Relaxed structures from a DFT study of Ge on Al's site at the prismatic stacking fault on (11-20) in AlN (P63mc)

They can include metastable forms and reference structures, such as a clean host or a free molecule. Learned potentials proposed many of the starting structures, and made any amorphous part.

A guest at one site (Al119GeN120, charge +1), relaxed in r2SCAN:
240
Lattice="9.9579 0 0 0 10.7633 0 -2.4895 0 23.4933" pbc="T T T"
Ge -0.005 0.897 0.718
N 3.08 0.897 0.718
Al 4.98 0.897 0.718
N 8.072 0.897 0.718
N 0.593 4.484 0.718
Al 2.497 4.488 0.718
N 5.57 4.485 0.718
Al 7.465 4.489 0.718
Al 0.002 6.283 0.718
N 3.082 6.278 0.718
Al 4.982 6.281 0.718
N 8.062 6.279 0.718
Al 7.456 9.838 0.718
N 0.591 9.886 0.718
Al 2.525 9.864 0.718
N 5.57 9.871 0.718
N 0.591 1.783 2.254
Al 2.526 1.795 2.276
N 5.571 1.791 2.268
Al 7.457 1.808 2.298
Al -0.005 3.614 2.273
N 3.08 3.586 2.271
Al 4.983 3.593 2.274
N 8.062 3.586 2.269
N 0.595 7.18 2.267
Al 2.498 7.173 2.274
N 5.572 7.177 2.271
Al 7.47 7.171 2.275
Al -0.005 8.957 2.298
N 3.08 8.971 2.27
Al 4.983 8.967 2.279
N 8.062 8.972 2.27
N 3.081 0.899 3.822
Al 4.984 0.894 3.834
N 8.063 0.898 3.821
N 0.597 4.478 3.819
Al 2.499 4.487 3.833
N 5.574 4.483 3.822
Al 7.472 4.489 3.834
Al 0.007 6.278 3.831
N 3.084 6.28 3.823
Al 4.985 6.279 3.831
N 8.066 6.28 3.822
N 0.595 9.866 3.822
Al 2.498 9.865 3.833
N 5.571 9.865 3.824
Al 7.468 9.864 3.834
Al -0.004 0.881 3.852
N 0.598 1.793 5.37
Al 2.501 1.799 5.387
N 5.575 1.791 5.377
Al 7.474 1.799 5.389
Al 0.006 3.588 5.386
N 3.087 3.591 5.378
Al 4.987 3.587 5.385
N 8.066 3.591 5.377
N 0.598 7.171 5.376
Al 2.499 7.177 5.385
N 5.577 7.173 5.378
Al 7.476 7.177 5.385
Al 0.008 8.963 5.39
N 3.086 8.973 5.378
Al 4.987 8.965 5.387
N 8.067 8.973 5.377
Al 0.009 0.887 6.936
N 3.088 0.905 6.93
Al 4.987 0.887 6.936
N 8.069 0.905 6.929
N 0.6 4.476 6.929
Al 2.499 4.496 6.936
N 5.579 4.477 6.931
Al 7.476 4.496 6.936
Al 0.009 6.268 6.936
N 3.089 6.287 6.931
Al 4.988 6.269 6.935
N 8.069 6.287 6.93
N 0.6 9.86 6.93
Al 2.499 9.876 6.936
N 5.578 9.859 6.931
Al 7.476 9.876 6.936
N 0.61 1.786 8.479
Al 2.502 1.817 8.493
N 5.588 1.785 8.481
Al 7.48 1.816 8.493
Al 0.012 3.567 8.493
N 3.099 3.597 8.481
Al 4.991 3.566 8.493
N 8.078 3.597 8.481
N 0.609 7.167 8.481
Al 2.502 7.198 8.493
N 5.588 7.167 8.481
Al 7.48 7.198 8.493
Al 0.012 8.948 8.493
Al 4.991 8.947 8.493
N 3.099 8.979 8.481
N 8.078 8.979 8.481
Al 0.02 0.895 10.011
Al 4.999 0.894 10.012
N 3.103 0.96 10.009
N 8.082 0.96 10.009
N 0.614 4.422 10.009
N 5.593 4.422 10.009
Al 2.51 4.488 10.012
Al 7.489 4.488 10.012
Al 0.02 6.276 10.011
N 3.103 6.342 10.009
Al 4.999 6.276 10.012
N 8.082 6.342 10.009
N 0.614 9.805 10.009
N 5.593 9.804 10.009
Al 2.51 9.869 10.012
Al 7.489 9.869 10.012
Al 2.51 0.895 11.815
Al 7.489 0.895 11.815
N 0.614 0.961 11.812
N 5.593 0.961 11.813
N 3.104 4.422 11.813
N 8.083 4.422 11.813
Al 0.021 4.488 11.815
Al 5 4.488 11.815
N 0.614 6.342 11.812
Al 2.51 6.277 11.815
N 5.593 6.342 11.813
Al 7.489 6.277 11.815
N 3.104 9.804 11.813
N 8.083 9.804 11.813
Al 0.021 9.87 11.815
Al 5 9.87 11.815
Al 0.014 1.817 13.333
N 3.101 1.786 13.341
Al 4.993 1.816 13.333
N 8.08 1.786 13.341
N 0.611 3.597 13.341
Al 2.503 3.567 13.333
N 5.59 3.597 13.341
Al 7.482 3.567 13.333
Al 0.014 7.198 13.333
N 3.101 7.167 13.341
Al 4.993 7.198 13.333
N 8.08 7.168 13.341
Al 2.503 8.948 13.333
Al 7.482 8.948 13.333
N 0.611 8.979 13.34
N 5.59 8.979 13.341
N 0.603 0.905 14.891
Al 2.501 0.887 14.89
N 5.582 0.905 14.891
Al 7.48 0.888 14.891
Al 0.012 4.495 14.89
N 3.092 4.477 14.891
Al 4.991 4.495 14.89
N 8.071 4.478 14.891
N 0.603 6.287 14.891
Al 2.501 6.269 14.89
N 5.582 6.287 14.891
Al 7.48 6.269 14.89
Al 0.012 9.877 14.89
N 3.092 9.859 14.891
Al 4.991 9.877 14.89
N 8.071 9.859 14.891
Al 0.013 1.797 16.439
N 3.091 1.791 16.445
Al 4.991 1.797 16.439
N 8.07 1.792 16.446
N 0.602 3.591 16.444
Al 2.502 3.586 16.44
N 5.581 3.591 16.444
Al 7.48 3.586 16.44
Al 0.012 7.179 16.44
N 3.091 7.173 16.444
Al 4.991 7.179 16.44
N 8.07 7.174 16.445
N 0.601 8.973 16.444
Al 2.502 8.967 16.439
N 5.581 8.973 16.444
Al 7.48 8.967 16.439
N 0.599 0.898 18
Al 2.499 0.896 17.991
N 5.58 0.898 18.001
Al 7.479 0.896 17.991
N -1.89 4.483 18.001
Al 0.011 4.487 17.991
N 3.089 4.484 18
Al 4.988 4.487 17.991
N 0.6 6.28 17.999
Al 2.5 6.278 17.992
N 5.579 6.28 18
Al 7.478 6.277 17.992
N -1.89 9.867 18
Al 0.011 9.867 17.991
N 3.089 9.866 17.999
Al 4.988 9.867 17.991
Al 0.011 1.797 19.543
Al 4.984 1.797 19.54
Al 2.497 3.589 19.545
Al 7.474 3.59 19.544
Al 0.009 7.175 19.545
Al 4.986 7.175 19.545
Al 2.497 8.967 19.543
Al 7.476 8.965 19.54
N -1.891 1.795 19.56
N 3.086 1.793 19.554
N 0.597 3.588 19.553
N 5.576 3.588 19.554
N -1.891 7.174 19.554
N 3.087 7.175 19.553
N 0.597 8.97 19.553
N 5.577 8.97 19.554
N 0.592 0.898 21.108
Al 2.494 0.894 21.095
N 5.574 0.897 21.109
Al 7.464 0.882 21.077
N -1.893 4.479 21.11
Al 0.01 4.486 21.097
N 3.084 4.484 21.107
Al 4.982 4.489 21.096
N 0.594 6.279 21.107
Al 2.495 6.279 21.099
N 5.577 6.279 21.107
Al 7.476 6.279 21.099
N -1.894 9.867 21.107
Al 0.008 9.864 21.097
N 3.082 9.867 21.106
Al 4.978 9.864 21.095
Al 4.967 1.808 22.631
Al 7.463 8.957 22.632
N -1.898 1.784 22.676
Al 0.036 1.795 22.654
N 3.081 1.792 22.663
N 0.59 3.586 22.659
Al 2.493 3.594 22.655
N 5.573 3.586 22.661
Al 7.463 3.614 22.657
N -1.894 7.18 22.663
Al 0.008 7.173 22.655
N 3.082 7.177 22.659
Al 4.98 7.171 22.654
N 0.59 8.971 22.66
Al 2.493 8.967 22.651
N 5.573 8.972 22.66

A guest at one site (Al119GeN120, charge +1), relaxed in r2SCAN:
240
Lattice="9.9579 0 0 0 10.7633 0 -2.4895 0 23.4933" pbc="T T T"
Al 0.005 0.894 0.726
N 3.084 0.9 0.717
Al 4.975 0.885 0.745
N 8.06 0.898 0.716
N 0.593 4.483 0.714
Al 2.479 4.499 0.746
N 5.571 4.475 0.7
Al 7.506 4.486 0.723
Al 0.005 6.285 0.721
N 3.084 6.277 0.716
Al 4.975 6.305 0.72
N 8.06 6.277 0.718
N 0.594 9.868 0.718
Al 2.492 9.861 0.723
N 5.575 9.871 0.714
Al 7.478 9.863 0.721
N 0.593 1.794 2.271
Al 2.49 1.791 2.281
N 5.575 1.794 2.27
Al 7.478 1.792 2.28
Al 0.006 3.585 2.281
N 3.085 3.588 2.268
Al 4.976 3.573 2.299
N 8.061 3.589 2.27
N 0.596 7.175 2.27
Al 2.494 7.18 2.281
N 5.577 7.169 2.267
Al 7.479 7.177 2.28
Al 0.006 8.97 2.278
N 3.088 8.97 2.27
Al 4.987 8.969 2.278
N 8.064 8.97 2.27
Al 0.008 0.894 3.834
N 3.088 0.899 3.823
Al 4.987 0.892 3.837
N 8.066 0.898 3.824
N 0.597 4.484 3.823
Al 2.495 4.488 3.837
N 5.578 4.485 3.816
Al 7.48 4.488 3.834
Al 0.008 6.279 3.832
N 3.087 6.28 3.823
Al 4.985 6.28 3.833
N 8.066 6.28 3.824
N 0.598 9.865 3.824
Al 2.498 9.867 3.832
N 5.578 9.864 3.822
Al 7.478 9.867 3.832
N 0.6 1.792 5.379
Al 2.5 1.796 5.385
N 5.579 1.792 5.378
Al 7.48 1.796 5.385
Al 0.01 3.585 5.386
N 3.091 3.591 5.378
Al 4.99 3.585 5.386
N 8.068 3.591 5.378
N 0.6 7.173 5.379
Al 2.5 7.179 5.386
N 5.579 7.173 5.378
Al 7.48 7.179 5.385
Al 0.011 8.967 5.385
N 3.09 8.973 5.379
Al 4.99 8.967 5.385
N 8.069 8.973 5.379
Al 0.011 0.887 6.935
N 3.091 0.905 6.931
Al 4.989 0.887 6.935
N 8.07 0.905 6.932
N 0.602 4.477 6.931
Al 2.5 4.495 6.935
N 5.581 4.478 6.93
Al 7.48 4.496 6.935
Al 0.011 6.269 6.935
N 3.091 6.287 6.931
Al 4.989 6.27 6.935
N 8.07 6.287 6.932
N 0.602 9.859 6.932
Al 2.5 9.877 6.935
N 5.581 9.859 6.931
Al 7.479 9.877 6.935
N 0.611 1.786 8.482
Al 2.503 1.816 8.492
N 5.59 1.786 8.482
Al 7.482 1.816 8.492
Al 0.013 3.566 8.492
N 3.1 3.597 8.482
Al 4.992 3.567 8.492
N 8.079 3.597 8.482
N 0.611 7.167 8.482
Al 2.503 7.198 8.492
N 5.59 7.167 8.482
Al 7.482 7.198 8.492
Al 0.013 8.948 8.492
Al 4.992 8.948 8.492
N 3.1 8.979 8.482
N 8.079 8.979 8.482
Al 0.021 0.895 10.01
Al 5 0.895 10.01
N 3.104 0.96 10.01
N 8.083 0.96 10.01
N 0.614 4.422 10.01
N 5.593 4.423 10.009
Al 2.51 4.488 10.01
Al 7.489 4.488 10.01
Al 0.021 6.276 10.01
N 3.104 6.342 10.01
Al 5 6.277 10.01
N 8.083 6.342 10.01
N 0.614 9.804 10.01
N 5.593 9.804 10.01
Al 2.51 9.87 10.01
Al 7.489 9.87 10.01
Al 2.51 0.895 11.813
Al 7.489 0.895 11.813
N 0.614 0.96 11.814
N 5.593 0.961 11.813
N 3.104 4.423 11.814
N 8.083 4.423 11.814
Al 0.021 4.488 11.813
Al 5 4.488 11.813
N 0.614 6.342 11.814
Al 2.51 6.277 11.813
N 5.593 6.342 11.813
Al 7.489 6.277 11.813
N 3.104 9.805 11.814
N 8.083 9.804 11.814
Al 0.021 9.87 11.813
Al 5 9.87 11.813
Al 0.013 1.816 13.331
N 3.1 1.786 13.342
Al 4.992 1.816 13.331
N 8.079 1.786 13.341
N 0.611 3.597 13.342
Al 2.503 3.567 13.332
N 5.59 3.597 13.341
Al 7.482 3.566 13.331
Al 0.013 7.198 13.331
N 3.1 7.167 13.342
Al 4.992 7.198 13.331
N 8.079 7.167 13.341
Al 2.503 8.948 13.332
Al 7.482 8.948 13.331
N 0.611 8.979 13.341
N 5.59 8.979 13.341
N 0.602 0.905 14.892
Al 2.5 0.887 14.888
N 5.58 0.905 14.892
Al 7.479 0.887 14.888
Al 0.01 4.496 14.888
N 3.091 4.478 14.894
Al 4.99 4.496 14.888
N 8.07 4.477 14.892
N 0.602 6.287 14.892
Al 2.5 6.27 14.889
N 5.581 6.287 14.892
Al 7.479 6.269 14.889
Al 0.01 9.877 14.889
N 3.091 9.859 14.892
Al 4.99 9.877 14.889
N 8.07 9.859 14.892
Al 0.01 1.796 16.438
N 3.09 1.792 16.446
Al 4.99 1.797 16.438
N 8.068 1.792 16.445
N 0.601 3.591 16.446
Al 2.501 3.586 16.437
N 5.578 3.591 16.445
Al 7.479 3.585 16.438
Al 0.01 7.179 16.438
N 3.09 7.173 16.446
Al 4.99 7.179 16.438
N 8.069 7.173 16.445
N 0.6 8.973 16.445
Al 2.5 8.967 16.438
N 5.579 8.973 16.444
Al 7.479 8.967 16.439
N 0.599 0.899 18.001
Al 2.498 0.892 17.986
N 5.576 0.898 18
Al 7.476 0.894 17.989
N -1.892 4.484 18.001
Al 0.006 4.488 17.987
N 3.088 4.485 18.007
Al 4.99 4.488 17.989
N 0.598 6.28 18.001
Al 2.496 6.28 17.99
N 5.577 6.28 17.999
Al 7.477 6.279 17.991
N -1.891 9.865 18
Al 0.008 9.867 17.991
N 3.088 9.864 18.001
Al 4.989 9.867 17.991
Al 0 1.791 19.542
Al 4.988 1.792 19.544
Al 2.486 3.573 19.524
Al 7.474 3.585 19.542
Al 0.004 7.18 19.543
Al 4.989 7.177 19.544
Al 2.498 8.969 19.545
Al 7.475 8.97 19.546
N -1.896 1.794 19.552
N 3.085 1.794 19.553
N 0.596 3.588 19.555
N 5.572 3.589 19.554
N -1.894 7.175 19.554
N 3.087 7.169 19.557
N 0.599 8.97 19.554
N 5.574 8.97 19.553
N 0.595 0.9 21.107
Al 2.485 0.885 21.078
N 5.57 0.898 21.107
Al 7.473 0.894 21.098
N -1.897 4.483 21.109
Al -0.011 4.499 21.078
N 3.082 4.475 21.123
Al 5.017 4.486 21.1
N 0.595 6.277 21.107
Al 2.485 6.305 21.104
N 5.57 6.277 21.106
Al 7.473 6.285 21.102
N -1.895 9.868 21.106
Al 0.002 9.861 21.101
N 3.086 9.871 21.11
Al 4.988 9.863 21.102
N -1.897 1.798 22.658
Al -0.011 1.765 22.658
N 3.081 1.813 22.658
Al 5.016 1.791 22.658
N 0.605 3.588 22.658
Ge 2.486 3.588 22.658
N 5.57 3.588 22.658
Al 7.471 3.588 22.658
N -1.898 7.176 22.658
Al -0.002 7.18 22.658
N 3.084 7.175 22.658
Al 4.987 7.178 22.658
N 0.594 8.969 22.658
Al 2.492 8.974 22.658
N 5.573 8.969 22.658
Al 7.473 8.972 22.658
